Relaxed surfaces of Sr8ON4 (F-43m)

Miller indices refer to the conventional cell with roughly a = 11.0 Å. A slab's termination, or an adsorbate's site, needn't be the most stable one. Unless it was free, the lattice is the bulk crystal's, which may come from another functional.

A (100) slab (8 N, 2 O and 16 Sr atoms), relaxed in r2SCAN+rVV10:
26
Lattice="7.7068 0 0 0 7.7068 0 0 0 23.7638" pbc="T T F"
Sr 2.121 0 7.797
Sr 5.586 0 7.797
Sr 2.223 3.853 7.891
Sr 5.484 3.853 7.891
N 3.853 1.884 8.066
N 3.853 5.823 8.066
O 0 0 9.152
Sr 3.853 2.173 10.465
N 1.931 3.853 10.481
N 5.776 3.853 10.481
Sr 3.853 5.534 10.465
Sr 0 2.094 10.585
Sr 0 5.612 10.585
Sr 1.759 3.853 13.179
Sr 5.948 3.853 13.179
Sr 1.681 0 13.299
Sr 6.026 0 13.299
N 0 1.923 13.283
N 0 5.784 13.283
O 3.853 3.853 14.612
N 1.97 0 15.697
N 5.737 0 15.697
Sr 0 1.631 15.873
Sr 0 6.076 15.873
Sr 3.853 1.732 15.967
Sr 3.853 5.975 15.967

A (111) slab (8 N, 2 O and 16 Sr atoms), relaxed in r2SCAN+rVV10 with the first 10 atoms held:
26
Lattice="7.7068 0 0 -3.8534 6.6743 0 0 0 27.1605" pbc="T T F"
Sr 0 4.45 12.111
Sr 2.061 1.19 12.327
Sr 5.646 1.19 12.327
Sr 3.853 4.295 12.327
O 0 0 13.168
N 3.853 2.225 13.993
Sr 3.853 0.255 15.618
Sr 2.148 3.21 15.618
Sr 5.559 3.21 15.618
Sr 0 0 15.692
N 0 4.45 8.237
Sr 0 2.447 9.272
Sr -1.734 5.451 9.272
Sr 1.734 5.451 9.272
Sr 3.853 2.225 9.559
N 3.853 0.034 10.82
N 1.956 3.32 10.82
N 5.751 3.32 10.82
N 1.929 1.114 17.162
N 5.777 1.114 17.162
N 3.853 4.446 17.162
O 0 4.45 17.516
Sr 0 2.226 18.404
Sr -1.926 5.561 18.404
Sr 1.926 5.561 18.404
Sr 3.853 2.225 18.504

A (311) slab (16 N, 4 O and 32 Sr atoms), relaxed in r2SCAN+rVV10 with the first 18 atoms held:
52
Lattice="7.7068 0 0 -3.8534 12.7804 0 0 0 29.3617" pbc="T T F"
N 0 11.581 12.603
Sr 2.061 0.621 13.332
Sr 5.646 0.621 13.332
Sr 0 7.238 13.371
Sr 3.853 7.052 13.56
N -1.896 8.723 14.219
N 1.896 8.723 14.219
N 3.853 2.342 14.272
O 0 0 14.65
Sr 0 10.323 14.825
Sr 3.853 10.295 15.089
Sr 2.148 4 15.202
Sr 5.559 4 15.202
N 3.853 5.772 15.889
Sr -2.061 7.592 16.618
Sr 2.061 7.592 16.618
Sr 3.853 1.428 16.657
Sr 0 1.243 16.847
N 0 1.769 8.111
Sr 1.7 3.146 8.544
Sr 6.006 3.146 8.544
N 0 4.804 9.633
Sr 0 0.294 9.843
Sr -1.737 6.532 10.096
Sr 1.737 6.532 10.096
Sr 3.853 0.204 10.368
N 1.995 1.746 10.949
N 5.712 1.746 10.949
N 0 8.079 11.132
O 3.853 5.882 11.345
Sr 0 3.238 11.496
Sr 3.853 3.366 11.79
Sr -1.685 9.796 11.854
Sr 1.685 9.796 11.854
N 3.853 9.313 17.55
N 1.929 2.931 17.573
N 5.777 2.931 17.573
O 0 7.003 17.962
Sr 3.853 4.534 18.16
Sr 0 4.584 18.254
Sr -2.071 11.05 18.406
Sr 2.071 11.05 18.406
N 0 0.058 19.215
O 3.853 0.141 19.451
Sr 1.933 1.583 19.763
Sr 5.774 1.583 19.763
Sr 3.853 8.405 19.942
Sr 0 8.165 20.126
N -1.891 9.918 20.55
N 1.891 9.918 20.55
Sr 0 11.316 21.341
Sr 3.853 11.323 21.39

A (210) slab (20 N, 5 O and 40 Sr atoms), relaxed in r2SCAN+rVV10:
65
Lattice="10.8991 0 0 -5.4496 12.1856 0 0 0 26.7862" pbc="T T F"
Sr 6.009 8.047 7.123
Sr 4.606 1.674 7.999
Sr 9.148 1.96 8.205
Sr 1.727 7.983 8.172
N 4.145 8.087 8.301
N 6.792 2.139 8.643
Sr -1.053 10.453 9.074
Sr 1.188 4.213 9.2
Sr 6.999 4.404 9.246
N -1.308 4.088 9.401
Sr 3.875 10.281 9.414
N 1.297 10.096 9.497
N 4.15 0.443 10.156
O 9.644 0.551 10.242
Sr 6.856 0.368 10.283
N 1.387 6.5 10.258
Sr -1.146 6.349 10.354
Sr 4.08 6.768 10.404
Sr 1.465 0.605 10.456
O 5.557 4.875 11.167
Sr 4.148 2.843 11.529
Sr -1.142 2.894 11.485
N 1.469 2.95 11.45
Sr 1.484 8.864 11.622
N 4.147 9.078 11.714
Sr 6.657 9.126 11.793
Sr 1.225 5.252 12.45
Sr 4.297 11.406 12.669
N -4.015 11.515 12.733
Sr -1.394 11.683 12.672
N -1.251 5.497 12.806
Sr 7.063 5.539 13.005
O -0.056 9.748 13.393
Sr 1.614 1.772 13.781
N 4.198 1.815 13.981
Sr -1.394 7.814 14.114
N 6.885 7.982 14.053
Sr 4.297 8.091 14.117
Sr 6.675 2.06 14.336
Sr -4.242 10.37 14.993
N 4.147 10.419 15.073
Sr 1.484 10.632 15.164
Sr 4.307 4.418 15.301
N 6.919 4.362 15.336
Sr -1.302 4.468 15.257
O 0.108 2.437 15.619
Sr 6.915 6.707 16.33
Sr 9.53 0.544 16.382
Sr 4.304 0.962 16.432
N 6.837 0.812 16.528
O 4.194 6.761 16.544
Sr 1.406 6.944 16.503
N -1.299 6.869 16.63
N 1.297 9.401 17.289
N 4.141 3.224 17.385
Sr 3.875 9.216 17.372
Sr 1.55 2.907 17.54
Sr 6.637 3.099 17.586
Sr -1.053 9.044 17.712
N 1.342 5.172 18.143
N 4.145 11.41 18.485
Sr 3.698 5.351 18.581
Sr 1.727 11.514 18.615
Sr -0.844 5.637 18.787
Sr -4.89 11.449 19.663
